Relaxed structures: V7Rh

In V7Rh, every Rh atom was replaced by Cu, Ru or Pt. Each began in the structure of V7Rh, and the atoms and the lattice relaxed within its symmetry.

V7Rh (Im-3m), relaxed in LDA (Quantum ESPRESSO):
{"group": "Im-3m", "cell": {"a": 5.852}, "sites": [["Rh", "2a", 0, 0, 0], ["V", "6b", 0, 0, 0.5], ["V", "8c", 0.25, 0.25, 0.25]]}

V7Rh (Im-3m), relaxed in r2SCAN-L (VASP):
{"group": "Im-3m", "cell": {"a": 5.974}, "sites": [["Rh", "2a", 0, 0, 0], ["V", "6b", 0, 0, 0.5], ["V", "8c", 0.25, 0.25, 0.25]]}

V7Cu (Im-3m), relaxed in LDA (Quantum ESPRESSO):
{"group": "Im-3m", "cell": {"a": 5.813}, "sites": [["Cu", "2a", 0, 0, 0], ["V", "6b", 0, 0, 0.5], ["V", "8c", 0.25, 0.25, 0.25]]}

V7Cu (Im-3m), relaxed in r2SCAN-L (VASP):
{"group": "Im-3m", "cell": {"a": 5.944}, "sites": [["Cu", "2a", 0, 0, 0], ["V", "6b", 0, 0, 0.5], ["V", "8c", 0.25, 0.25, 0.25]]}

V7Ru (Im-3m), relaxed in r2SCAN+SOC (our DFT code):
{"group": "Im-3m", "cell": {"a": 5.951}, "sites": [["Ru", "2a", 0, 0, 0], ["V", "6b", 0, 0, 0.5], ["V", "8c", 0.25, 0.25, 0.25]]}

V7Ru (Im-3m), relaxed in r2SCAN-L (VASP):
{"group": "Im-3m", "cell": {"a": 5.973}, "sites": [["Ru", "2a", 0, 0, 0], ["V", "6b", 0, 0, 0.5], ["V", "8c", 0.25, 0.25, 0.25]]}

V7Pt (Im-3m), relaxed in LDA (Quantum ESPRESSO):
{"group": "Im-3m", "cell": {"a": 5.879}, "sites": [["Pt", "2a", 0, 0, 0], ["V", "6b", 0, 0, 0.5], ["V", "8c", 0.25, 0.25, 0.25]]}

V7Pt (Im-3m), relaxed in r2SCAN+SOC (our DFT code):
{"group": "Im-3m", "cell": {"a": 5.975}, "sites": [["Pt", "2a", 0, 0, 0], ["V", "6b", 0, 0, 0.5], ["V", "8c", 0.25, 0.25, 0.25]]}

V7Pt (Im-3m), relaxed in r2SCAN-L (VASP):
{"group": "Im-3m", "cell": {"a": 5.998}, "sites": [["Pt", "2a", 0, 0, 0], ["V", "6b", 0, 0, 0.5], ["V", "8c", 0.25, 0.25, 0.25]]}
